Relaxed crystal structures

Sb4Te3 (R-3m), relaxed in r2SCAN+rVV10:
{"group": "R-3m", "cell": {"a": 4.244, "c": 44.492}, "sites": [["Te", "3a", 0, 0, 0], ["Sb", "6c", 0, 0, 0.1842], ["Sb", "6c", 0, 0, 0.2885], ["Te", "6c", 0, 0, 0.4169]]}

AgSb3Te2 (P-3m1), relaxed in r2SCAN+rVV10:
{"group": "P-3m1", "cell": {"a": 4.313, "c": 10.434}, "sites": [["Ag", "1a", 0, 0, 0], ["Te", "2d", "1/3", "2/3", 0.1527], ["Sb", "2d", "1/3", "2/3", 0.6679], ["Sb", "1b", 0, 0, 0.5]]}

Sb4Te3 (P-3m1), relaxed in r2SCAN+rVV10:
{"group": "P-3m1", "cell": {"a": 4.301, "c": 42.181}, "sites": [["Te", "1a", 0, 0, 0], ["Sb", "2d", "1/3", "2/3", 0.0466], ["Te", "2d", "1/3", "2/3", 0.9133], ["Te", "2c", 0, 0, 0.1565], ["Sb", "2d", "1/3", "2/3", 0.1964], ["Te", "2d", "1/3", "2/3", 0.7568], ["Sb", "2c", 0, 0, 0.2896], ["Te", "2d", "1/3", "2/3", 0.33], ["Sb", "2d", "1/3", "2/3", 0.6092], ["Sb", "2c", 0, 0, 0.427], ["Sb", "2d", "1/3", "2/3", 0.482]]}
